Relaxed structures: Ca2CdPSb

A uniaxial stress strained Ca2CdPSb along [100]. Positive strain is tensile. Indices refer to the conventional cell of the ordered crystal (Cmc21). The atoms and the rest of the lattice relaxed, so that the only stress is the imposed one.

Ca2CdPSb (Cmc21), -1% uniaxial strain along [100], relaxed in r2SCAN (VASP):
{"group": "Cmc2_1", "cell": {"a": 4.326, "b": 16.36, "c": 7.626}, "sites": [["Ca", "4a", 0, 0.0412, 0.4986], ["Ca", "4a", 0, 0.2164, 0.89], ["Cd", "4a", 0, 0.4014, 0.671], ["P", "4a", 0, 0.1781, 0.2652], ["Sb", "4a", 0, 0.4272, 0.2932]]}

Ca2CdPSb (Cmc21), -1% uniaxial strain along [100], relaxed in PBEsol (GPAW):
{"group": "Cmc2_1", "cell": {"a": 4.29, "b": 16.042, "c": 7.515}, "sites": [["Ca", "4a", 0, 0.0388, 0.4983], ["Ca", "4a", 0, 0.2186, 0.8928], ["Cd", "4a", 0, 0.4024, 0.6711], ["P", "4a", 0, 0.1772, 0.2659], ["Sb", "4a", 0, 0.4243, 0.29]]}

Ca2CdPSb (Cmc21), -0.5% uniaxial strain along [100], relaxed in r2SCAN (VASP):
{"group": "Cmc2_1", "cell": {"a": 4.348, "b": 16.334, "c": 7.614}, "sites": [["Ca", "4a", 0, 0.0407, 0.4987], ["Ca", "4a", 0, 0.2167, 0.8901], ["Cd", "4a", 0, 0.4014, 0.6713], ["P", "4a", 0, 0.1778, 0.2654], ["Sb", "4a", 0, 0.4268, 0.2927]]}

Ca2CdPSb (Cmc21), -0.5% uniaxial strain along [100], relaxed in PBEsol (GPAW):
{"group": "Cmc2_1", "cell": {"a": 4.312, "b": 16.015, "c": 7.501}, "sites": [["Ca", "4a", 0, 0.0382, 0.4985], ["Ca", "4a", 0, 0.2188, 0.8928], ["Cd", "4a", 0, 0.4024, 0.6714], ["P", "4a", 0, 0.1769, 0.266], ["Sb", "4a", 0, 0.4239, 0.2894]]}

Ca2CdPSb (Cmc21), +0.5% uniaxial strain along [100], relaxed in r2SCAN (VASP):
{"group": "Cmc2_1", "cell": {"a": 4.392, "b": 16.284, "c": 7.589}, "sites": [["Ca", "4a", 0, 0.0396, 0.4989], ["Ca", "4a", 0, 0.2171, 0.8903], ["Cd", "4a", 0, 0.4015, 0.6718], ["P", "4a", 0, 0.1772, 0.2656], ["Sb", "4a", 0, 0.4261, 0.2915]]}

Ca2CdPSb (Cmc21), +0.5% uniaxial strain along [100], relaxed in PBEsol (GPAW):
{"group": "Cmc2_1", "cell": {"a": 4.355, "b": 15.961, "c": 7.474}, "sites": [["Ca", "4a", 0, 0.037, 0.4987], ["Ca", "4a", 0, 0.2194, 0.8931], ["Cd", "4a", 0, 0.4025, 0.6719], ["P", "4a", 0, 0.1762, 0.2664], ["Sb", "4a", 0, 0.423, 0.288]]}

Ca2CdPSb (Cmc21), +1% uniaxial strain along [100], relaxed in r2SCAN (VASP):
{"group": "Cmc2_1", "cell": {"a": 4.413, "b": 16.26, "c": 7.576}, "sites": [["Ca", "4a", 0, 0.039, 0.499], ["Ca", "4a", 0, 0.2174, 0.8905], ["Cd", "4a", 0, 0.4015, 0.672], ["P", "4a", 0, 0.1769, 0.2658], ["Sb", "4a", 0, 0.4257, 0.2909]]}

Ca2CdPSb (Cmc21), +1% uniaxial strain along [100], relaxed in PBEsol (GPAW):
{"group": "Cmc2_1", "cell": {"a": 4.377, "b": 15.933, "c": 7.461}, "sites": [["Ca", "4a", 0, 0.0364, 0.4989], ["Ca", "4a", 0, 0.2197, 0.8933], ["Cd", "4a", 0, 0.4025, 0.6721], ["P", "4a", 0, 0.1759, 0.2665], ["Sb", "4a", 0, 0.4226, 0.2873]]}

Ca2CdPSb (Cmc21), +1% uniaxial strain along [100], other dimensions held, relaxed in r2SCAN (VASP):
{"group": "Cmc2_1", "cell": {"a": 4.413, "b": 16.309, "c": 7.601}, "sites": [["Ca", "4a", 0, 0.0395, 0.4989], ["Ca", "4a", 0, 0.2171, 0.8903], ["Cd", "4a", 0, 0.4015, 0.6719], ["P", "4a", 0, 0.177, 0.2654], ["Sb", "4a", 0, 0.4262, 0.2916]]}

Ca2CdPSb (Cmc21), +1% uniaxial strain along [100], other dimensions held, relaxed in PBEsol (GPAW):
{"group": "Cmc2_1", "cell": {"a": 4.377, "b": 15.988, "c": 7.487}, "sites": [["Ca", "4a", 0, 0.037, 0.4989], ["Ca", "4a", 0, 0.2193, 0.8929], ["Cd", "4a", 0, 0.4024, 0.672], ["P", "4a", 0, 0.1761, 0.266], ["Sb", "4a", 0, 0.4232, 0.2883]]}
